Relaxed structures: P42/mnm IrO2(100) on R-3c LaAlO3(10-14)

3 cells of IrO2(100) on 1 of LaAlO3(10-14), with [01-1] along [1-210]; the film is strained by −2.3% and −2.4% in the plane and +3.0% along its normal. The learned potential PET-MAD placed the film on the substrate, for up to three pairs of terminations. DFT then relaxed up to 6 Å on each side of the interface, with the rest of the substrate held and the rest of the film rigid, and the same atoms of each slab alone.

The interface (14 Al, 18 Ir, 14 La and 78 O atoms), relaxed in r2SCAN+rVV10:
124
Lattice="5.3496 0 0 0 7.5583 0 0 0 46.08" pbc="T T F"
O 1.676 3.75 6.901
O 3.669 7.53 6.903
O 0.037 1.844 7.875
La 2.666 1.843 7.851
La 2.683 5.625 7.851
O 5.315 5.625 7.873
Al 0.211 3.741 7.992
Al 5.137 7.52 7.993
O 3.907 3.704 9.002
O 1.441 7.483 9.007
O 4.159 0.001 9.503
O 1.188 3.781 9.501
La 0.007 1.851 10.606
O 2.598 1.855 10.579
Al 2.676 3.744 10.584
O 2.753 5.633 10.58
La 5.341 5.63 10.606
Al 2.672 7.523 10.586
O 4.128 3.674 11.798
O 1.222 7.453 11.8
O 3.88 0.045 12.066
O 1.469 3.824 12.067
O 0.15 1.861 13.26
La 2.675 1.861 13.26
Al 0 3.75 13.26
La 2.675 5.64 13.26
O 5.199 5.64 13.26
Al 0 7.53 13.26
O 3.937 3.647 14.52
O 1.413 7.427 14.52
O 4.087 0.081 14.67
O 1.262 3.861 14.67
La 0 1.868 15.93
O 2.524 1.868 15.93
Al 2.675 3.758 15.93
La 0 5.647 15.93
O 2.825 5.647 15.93
Al 2.675 7.537 15.93
O 4.087 3.655 17.19
O 1.262 7.434 17.19
O 3.937 0.089 17.34
O 1.413 3.868 17.34
O 0.15 1.875 18.6
La 2.675 1.875 18.6
Al 0 3.765 18.6
La 2.675 5.654 18.6
O 5.199 5.654 18.6
Al 0 7.544 18.6
O 1.427 7.514 19.845
O 3.929 3.647 19.857
O 4.098 0.097 20.034
O 1.252 3.804 20.047
O 2.755 5.655 21.127
La 5.338 5.647 21.246
La 0.007 1.903 21.258
Al 2.69 3.804 21.299
Al 2.672 7.511 21.27
O 2.609 1.879 21.379
O 4.129 3.926 22.534
O 1.239 7.32 22.509
O 1.409 3.967 22.819
O 3.957 7.411 22.771
O 0.019 1.885 23.601
La 2.746 1.866 23.885
La 2.684 5.678 23.9
Al 0.095 0.055 23.988
Al 5.342 3.688 24.132
O 5.287 5.66 24.591
O 1.648 0.245 25.013
O 3.779 3.497 25.079
O 4.559 0.456 25.621
O 1.131 3.062 25.614
O 2.695 5.63 26.126
Ir 0.873 1.214 26.58
Ir 4.481 6.258 26.605
Ir 2.7 3.785 26.698
O 2.538 1.94 27.408
O 0.754 7.019 27.429
O 4.313 4.507 27.539
O 5.192 2.007 28.062
O 3.477 6.99 28.129
O 1.617 4.458 28.154
Ir 3.571 1.238 28.9
Ir 1.786 6.28 28.918
Ir 5.346 3.753 28.958
O 1.949 0.499 29.759
O 3.713 3.005 29.776
O 0.174 5.537 29.797
O 4.617 0.506 30.386
O 1.049 3.01 30.406
O 2.829 5.541 30.396
Ir 0.892 1.237 31.242
Ir 2.671 3.759 31.244
Ir 4.454 6.286 31.243
O 2.515 1.981 32.087
O 4.298 4.5 32.087
O 0.732 7.019 32.087
O 5.189 1.983 32.715
O 1.623 4.502 32.715
O 3.406 7.021 32.715
Ir 3.562 1.247 33.554
Ir 5.345 3.766 33.554
Ir 1.779 6.286 33.554
O 1.934 0.506 34.401
O 3.717 3.025 34.401
O 0.15 5.545 34.401
O 4.606 0.51 35.027
O 1.039 3.03 35.027
O 2.822 5.549 35.027
Ir 0.891 1.244 35.877
Ir 2.674 3.763 35.877
Ir 4.457 6.283 35.877
O 2.557 1.956 36.684
O 4.34 4.476 36.684
O 0.773 6.995 36.684
O 5.197 1.981 37.344
O 1.631 4.501 37.344
O 3.414 7.02 37.344
Ir 3.534 1.272 38.194
Ir 5.317 3.792 38.194
Ir 1.75 6.311 38.194
O 2.197 0.329 39.214
O 3.98 2.848 39.214
O 0.414 5.367 39.214

The strained slab of P42/mnm IrO2(100) alone (18 Ir and 36 O atoms), relaxed in r2SCAN+rVV10:
54
Lattice="5.3496 0 0 0 7.5583 0 0 0 26.88" pbc="T T F"
O 0.309 1.659 6.724
O 2.092 4.178 6.724
O 3.875 6.697 6.724
Ir 1.772 2.514 7.643
Ir 3.555 5.033 7.643
Ir 5.338 7.553 7.643
O 1.685 0.683 8.452
O 3.468 3.203 8.452
O 5.251 5.722 8.452
O 4.396 0.654 9.215
O 0.83 3.173 9.215
O 2.613 5.693 9.215
Ir 4.466 2.495 9.957
Ir 0.899 5.014 9.957
Ir 2.683 7.534 9.957
O 2.829 1.765 10.803
O 4.612 4.285 10.803
O 1.046 6.804 10.803
O 0.159 1.761 11.451
O 1.943 4.28 11.451
O 3.726 6.8 11.451
Ir 1.791 2.496 12.286
Ir 3.574 5.015 12.286
Ir 0.008 7.535 12.286
O 1.636 0.714 13.127
O 3.419 3.234 13.127
O 5.202 5.753 13.127
O 4.31 0.716 13.756
O 0.743 3.236 13.756
O 2.526 5.755 13.756
Ir 4.465 2.5 14.595
Ir 0.899 5.019 14.595
Ir 2.682 7.539 14.595
O 2.837 1.759 15.442
O 4.62 4.279 15.442
O 1.054 6.798 15.442
O 0.159 1.763 16.067
O 1.943 4.283 16.067
O 3.726 6.802 16.067
Ir 1.794 2.497 16.918
Ir 3.577 5.017 16.918
Ir 0.011 7.536 16.918
O 1.677 0.69 17.724
O 3.46 3.209 17.724
O 5.243 5.729 17.724
O 4.317 0.715 18.385
O 0.751 3.235 18.385
O 2.534 5.754 18.385
Ir 2.654 0.006 19.234
Ir 4.437 2.525 19.234
Ir 0.871 5.045 19.234
O 3.1 1.582 20.255
O 4.884 4.101 20.255
O 1.317 6.621 20.255

The interface (14 Al, 18 Ir, 14 La and 78 O atoms), relaxed in r2SCAN+rVV10:
124
Lattice="5.3496 0 0 0 7.5583 0 0 0 46.08" pbc="T T F"
O 3.652 3.746 6.894
O 1.693 7.523 6.892
O 0.055 1.879 7.855
La 2.665 1.887 7.858
La 2.684 5.663 7.858
O 5.296 5.656 7.857
Al 5.129 3.759 7.979
Al 0.22 7.539 7.978
O 3.93 0.034 9.036
O 1.417 3.813 9.041
O 4.14 3.696 9.468
O 1.208 7.476 9.467
La 0.002 1.863 10.607
O 2.571 1.865 10.585
Al 2.689 3.753 10.591
O 2.78 5.645 10.583
La 5.347 5.641 10.608
Al 2.66 7.532 10.59
O 4.055 0.058 11.88
O 1.296 3.838 11.882
O 3.959 3.661 11.99
O 1.392 7.439 11.992
O 0.15 1.861 13.265
La 2.675 1.861 13.265
Al 0 3.75 13.265
La 2.675 5.64 13.265
O 5.199 5.64 13.265
Al 0 7.53 13.265
O 3.937 3.647 14.525
O 1.413 7.427 14.525
O 4.087 0.081 14.675
O 1.262 3.861 14.675
La 0 1.868 15.935
O 2.524 1.868 15.935
Al 2.675 3.758 15.935
La 0 5.647 15.935
O 2.825 5.647 15.935
Al 2.675 7.537 15.935
O 4.087 3.655 17.195
O 1.262 7.434 17.195
O 3.937 0.089 17.345
O 1.413 3.868 17.345
O 0.15 1.875 18.605
La 2.675 1.875 18.605
Al 0 3.765 18.605
La 2.675 5.654 18.605
O 5.199 5.654 18.605
Al 0 7.544 18.605
O 4.007 3.726 19.95
O 1.334 3.898 19.943
O 4.021 0.012 19.952
O 1.341 7.431 19.962
O 2.588 1.87 21.123
Al 2.704 0.022 21.305
La 5.341 1.859 21.253
Al 2.644 3.728 21.279
La 0 5.667 21.258
O 2.733 5.657 21.393
O 4.095 0.218 22.583
O 1.242 3.578 22.552
O 3.962 3.573 22.734
O 1.375 0.14 22.796
O 5.293 5.659 23.601
La 2.649 1.885 23.901
La 2.722 5.633 23.896
Al 0.068 3.828 23.997
Al 5.296 7.467 24.139
O 5.265 1.875 24.608
O 1.61 4.035 25.034
O 3.739 7.269 25.098
O 4.516 4.229 25.621
O 1.091 6.837 25.611
O 2.655 1.85 26.127
Ir 4.439 2.479 26.614
Ir 0.826 4.997 26.59
Ir 2.654 0.008 26.707
O 0.708 3.245 27.441
O 2.489 5.722 27.42
O 4.264 0.732 27.553
O 3.43 3.216 28.134
O 5.144 5.791 28.07
O 1.568 0.684 28.159
Ir 1.741 2.503 28.927
Ir 3.525 5.02 28.911
Ir 5.3 7.536 28.969
O 0.13 1.761 29.808
O 1.904 4.28 29.77
O 3.667 6.787 29.787
O 2.783 1.762 30.404
O 4.573 4.286 30.394
O 1.004 6.79 30.415
Ir 4.407 2.508 31.253
Ir 0.846 5.017 31.252
Ir 2.625 7.54 31.254
O 4.252 0.722 32.097
O 0.686 3.242 32.097
O 2.469 5.761 32.097
O 1.577 0.725 32.725
O 3.36 3.244 32.725
O 5.143 5.763 32.725
Ir 1.733 2.508 33.564
Ir 3.516 5.028 33.564
Ir 5.299 7.547 33.564
O 0.104 1.767 34.411
O 1.887 4.287 34.411
O 3.671 6.806 34.411
O 2.776 1.771 35.037
O 4.559 4.291 35.037
O 0.993 6.81 35.037
Ir 4.411 2.505 35.887
Ir 0.845 5.025 35.887
Ir 2.628 7.544 35.887
O 4.294 0.698 36.694
O 0.727 3.217 36.694
O 2.51 5.737 36.694
O 1.585 0.723 37.354
O 3.368 3.243 37.354
O 5.151 5.762 37.354
Ir 5.271 0.014 38.204
Ir 1.704 2.533 38.204
Ir 3.487 5.053 38.204
O 0.368 1.59 39.224
O 2.151 4.109 39.224
O 3.934 6.629 39.224

The interface (14 Al, 18 Ir, 14 La and 78 O atoms), relaxed in r2SCAN+rVV10:
124
Lattice="5.3496 0 0 0 7.5583 0 0 0 46.08" pbc="T T F"
O 4.331 3.742 6.89
O 4.316 7.544 6.934
O 2.484 1.871 7.798
La 5.292 1.87 7.891
O 2.603 5.635 7.858
La 5.268 5.641 7.855
Al 2.841 3.738 7.981
Al 2.821 7.549 8.003
O 1.249 7.492 9.08
O 1.307 3.794 9.156
O 3.935 3.668 9.407
O 3.873 0.053 9.474
O 0.126 1.863 10.616
La 2.646 1.879 10.641
Al 5.344 3.751 10.597
La 2.647 5.626 10.594
O 5.26 5.645 10.577
Al 0.007 7.535 10.596
O 1.434 7.44 11.838
O 1.331 3.849 11.94
O 4.011 3.67 11.951
O 4.123 0.06 12.058
La 0 1.868 13.272
O 2.524 1.868 13.272
Al 2.675 3.758 13.272
La 0 5.647 13.272
O 2.825 5.647 13.272
Al 2.675 7.537 13.272
O 4.087 3.655 14.531
O 1.262 7.434 14.531
O 3.937 0.089 14.682
O 1.413 3.868 14.682
O 0.15 1.875 15.941
La 2.675 1.875 15.941
Al 0 3.765 15.941
La 2.675 5.654 15.941
O 5.199 5.654 15.941
Al 0 7.544 15.941
O 3.937 3.662 17.201
O 1.413 7.441 17.201
O 4.087 0.096 17.351
O 1.262 3.875 17.351
La 0 1.882 18.611
O 2.524 1.882 18.611
Al 2.675 3.772 18.611
La 0 5.662 18.611
O 2.825 5.662 18.611
Al 2.675 7.551 18.611
O 4.101 3.742 19.857
O 1.255 7.434 19.868
O 1.422 3.883 20.045
O 3.927 0.032 20.059
O 0.08 1.884 21.138
Al 0.015 0.032 21.31
La 2.663 1.875 21.258
Al 5.346 3.739 21.281
La 2.681 5.69 21.27
O 5.284 5.666 21.391
O 1.454 0.154 22.546
O 3.913 3.548 22.52
O 4.084 0.195 22.83
O 1.282 3.639 22.782
O 2.693 5.671 23.613
La 0.009 1.907 23.911
La 0.07 5.653 23.896
Al 2.769 3.842 23.999
Al 2.666 7.474 24.144
O 2.611 1.888 24.603
O 4.322 4.033 25.025
O 1.104 7.284 25.09
O 1.883 4.243 25.632
O 3.805 6.849 25.625
O 0.019 1.858 26.137
Ir 1.805 2.487 26.616
Ir 3.546 5.002 26.591
Ir 0.025 0.014 26.709
O 3.428 3.249 27.441
O 5.212 5.726 27.42
O 1.637 0.737 27.551
O 0.802 3.221 28.14
O 2.518 5.795 28.074
O 4.291 0.688 28.165
Ir 4.461 2.509 28.929
Ir 0.895 5.027 28.912
Ir 2.671 7.542 28.97
O 2.848 1.768 29.809
O 4.623 4.287 29.77
O 1.037 6.794 29.787
O 0.153 1.769 30.407
O 1.942 4.293 30.397
O 3.723 6.797 30.418
Ir 1.777 2.514 31.255
Ir 3.566 5.024 31.253
Ir 5.345 7.546 31.256
O 1.622 0.729 32.098
O 3.405 3.248 32.098
O 5.189 5.768 32.098
O 4.296 0.731 32.727
O 0.73 3.25 32.727
O 2.513 5.77 32.727
Ir 4.452 2.514 33.566
Ir 0.886 5.034 33.566
Ir 2.669 7.553 33.566
O 2.824 1.774 34.413
O 4.607 4.293 34.413
O 1.041 6.812 34.413
O 0.146 1.778 35.038
O 1.929 4.297 35.038
O 3.712 6.817 35.038
Ir 1.781 2.512 35.889
Ir 3.564 5.031 35.889
Ir 5.347 7.551 35.889
O 1.663 0.704 36.696
O 3.447 3.224 36.696
O 5.23 5.743 36.696
O 4.304 0.73 37.356
O 0.738 3.249 37.356
O 2.521 5.768 37.356
Ir 2.641 0.02 38.205
Ir 4.424 2.54 38.205
Ir 0.857 5.059 38.205
O 3.087 1.596 39.226
O 4.87 4.116 39.226
O 1.304 6.635 39.226
